Relaxed surfaces of Ru2GeSi (Fm-3m)

Miller indices refer to the conventional cell with roughly a = 5.9 Å. A slab's termination, or an adsorbate's site, needn't be the most stable one. Unless it was free, the lattice is the bulk crystal's, which may come from another functional.

A (110) slab (5 Ge, 10 Ru and 5 Si atoms), relaxed in r2SCAN:
20
Lattice="4.1893 0 0 0 5.9246 0 0 0 22.7987" pbc="T T F"
Ge 0 0 6.987
Ru 2.095 1.474 7.314
Si 0 2.962 7.277
Ru 2.095 4.451 7.314
Si 2.095 0 9.253
Ru 0 1.474 9.349
Ge 2.095 2.962 9.301
Ru 0 4.451 9.349
Ge 0 0 11.399
Ru 2.095 1.479 11.399
Si 0 2.962 11.399
Ru 2.095 4.445 11.399
Ru 0 1.474 13.45
Ru 0 4.451 13.45
Si 2.095 0 13.546
Ge 2.095 2.962 13.497
Ru 2.095 1.474 15.485
Si 0 2.962 15.522
Ru 2.095 4.451 15.485
Ge 0 0 15.811

A (110) slab with C added as an adsorbate (1 C, 10 Ge, 20 Ru and 10 Si atoms), relaxed in r2SCAN with the first 24 atoms held:
41
Lattice="4.1893 5.9246 0 -4.1893 5.9246 0 0 0 22.7987" pbc="T T F"
Ge 0 0 5.737
Ge 0 5.925 5.737
Si 0 2.962 6.027
Si 0 8.887 6.027
Ru -2.095 4.451 6.064
Ru 2.095 4.451 6.064
Ru -2.095 7.399 6.064
Ru 2.095 7.399 6.064
Si -2.095 5.925 8.003
Si 2.095 5.925 8.003
Ru 0 1.474 8.099
Ge -2.095 2.962 8.051
Ge 2.095 2.962 8.051
Ru 0 4.451 8.099
Ru 0 7.398 8.099
Ru 0 10.376 8.099
Ge 0 0 10.149
Si 0 2.962 10.149
Ru -2.095 4.445 10.149
Ru 2.095 4.445 10.149
Ge 0 5.925 10.149
Ru -2.095 7.404 10.149
Ru 2.095 7.404 10.149
Si 0 8.887 10.149
Ge -2.092 2.962 12.225
Ge 2.083 2.962 12.235
Si -2.101 5.925 12.236
Si 2.089 5.924 12.236
Ru -0.017 7.405 12.176
Ru -0.017 10.369 12.176
Ru 0.028 1.479 12.265
Ru 0.028 4.446 12.265
Ru -2.146 4.539 14.192
Ru 2.044 7.31 14.192
Si 0.128 8.887 14.186
Ru 2.243 4.408 14.297
Ru -1.946 7.441 14.297
Si -0.395 2.962 14.404
Ge 0.027 0.124 14.61
Ge 0.027 5.801 14.61
C 1.286 2.962 15.14

A (110) slab with C added as an adsorbate (1 C, 10 Ge, 20 Ru and 10 Si atoms), relaxed in r2SCAN with the first 24 atoms held:
41
Lattice="4.1893 5.9246 0 -4.1893 5.9246 0 0 0 22.7987" pbc="T T F"
Ge 0 0 5.737
Ge 0 5.925 5.737
Si 0 2.962 6.027
Si 0 8.887 6.027
Ru -2.095 4.451 6.064
Ru 2.095 4.451 6.064
Ru -2.095 7.399 6.064
Ru 2.095 7.399 6.064
Si -2.095 5.925 8.003
Si 2.095 5.925 8.003
Ru 0 1.474 8.099
Ge -2.095 2.962 8.051
Ge 2.095 2.962 8.051
Ru 0 4.451 8.099
Ru 0 7.398 8.099
Ru 0 10.376 8.099
Ge 0 0 10.149
Si 0 2.962 10.149
Ru -2.095 4.445 10.149
Ru 2.095 4.445 10.149
Ge 0 5.925 10.149
Ru -2.095 7.404 10.149
Ru 2.095 7.404 10.149
Si 0 8.887 10.149
Ru 0 1.453 12.192
Ru 0 4.429 12.196
Ru 0 7.382 12.168
Ru 0 10.347 12.201
Ge -2.092 2.977 12.252
Ge 2.092 2.977 12.252
Si -2.077 5.903 12.269
Si 2.077 5.903 12.269
Ru -2.086 4.511 14.233
Ru 2.086 4.511 14.233
Ru -2.067 7.365 14.189
Ru 2.067 7.365 14.189
Si 0 8.833 14.199
C 0 1.525 14.34
Si 0 3.352 14.443
Ge 0 6.023 14.703
Ge 0 11.519 14.983

A (110) slab (10 Ge, 20 Ru and 10 Si atoms), relaxed in r2SCAN with the first 24 atoms held:
40
Lattice="4.1893 5.9246 0 -4.1893 5.9246 0 0 0 22.7987" pbc="T T F"
Ge 0 0 5.737
Ge 0 5.925 5.737
Si 0 2.962 6.027
Si 0 8.887 6.027
Ru -2.095 4.451 6.064
Ru 2.095 4.451 6.064
Ru -2.095 7.399 6.064
Ru 2.095 7.399 6.064
Si -2.095 5.925 8.003
Si 2.095 5.925 8.003
Ru 0 1.474 8.099
Ge -2.095 2.962 8.051
Ge 2.095 2.962 8.051
Ru 0 4.451 8.099
Ru 0 7.398 8.099
Ru 0 10.376 8.099
Ge 0 0 10.149
Si 0 2.962 10.149
Ru -2.095 4.445 10.149
Ru 2.095 4.445 10.149
Ge 0 5.925 10.149
Ru -2.095 7.404 10.149
Ru 2.095 7.404 10.149
Si 0 8.887 10.149
Ru -0.002 1.475 12.194
Ge -2.095 2.962 12.241
Ge 2.092 2.962 12.243
Ru -0.002 4.449 12.194
Ru -0.004 7.398 12.195
Ru -0.004 10.376 12.195
Si -2.097 5.926 12.291
Si 2.092 5.923 12.291
Ru -2.103 4.45 14.227
Ru 2.086 4.451 14.231
Ru -2.104 7.398 14.231
Ru 2.087 7.399 14.227
Si -0.007 2.962 14.269
Si -0.005 8.887 14.271
Ge -0.01 5.921 14.564
Ge 4.179 5.929 14.564

A (110) slab with O added as an adsorbate (10 Ge, 1 O, 20 Ru and 10 Si atoms), relaxed in r2SCAN with the first 24 atoms held:
41
Lattice="4.1893 5.9246 0 -4.1893 5.9246 0 0 0 22.7987" pbc="T T F"
Ge 0 0 5.737
Ge 0 5.925 5.737
Si 0 2.962 6.027
Si 0 8.887 6.027
Ru -2.095 4.451 6.064
Ru 2.095 4.451 6.064
Ru -2.095 7.399 6.064
Ru 2.095 7.399 6.064
Si -2.095 5.925 8.003
Si 2.095 5.925 8.003
Ru 0 1.474 8.099
Ge -2.095 2.962 8.051
Ge 2.095 2.962 8.051
Ru 0 4.451 8.099
Ru 0 7.398 8.099
Ru 0 10.376 8.099
Ge 0 0 10.149
Si 0 2.962 10.149
Ru -2.095 4.445 10.149
Ru 2.095 4.445 10.149
Ge 0 5.925 10.149
Ru -2.095 7.404 10.149
Ru 2.095 7.404 10.149
Si 0 8.887 10.149
Ru 0.016 1.492 12.248
Ru 0.016 4.432 12.248
Ru -0.013 7.381 12.176
Ge -2.094 8.887 12.238
Ge 2.07 8.887 12.216
Ru -0.013 10.392 12.175
Si -2.094 5.943 12.269
Si 2.095 5.906 12.269
Ru 2.195 4.442 14.243
Ru -2.138 4.512 14.203
Ru 2.052 7.337 14.203
Ru -1.994 7.408 14.243
Si 0.103 8.887 14.179
Si -0.325 2.962 14.32
Ge -0.01 0.05 14.591
Ge -0.01 5.875 14.592
O 1.031 2.963 15.264
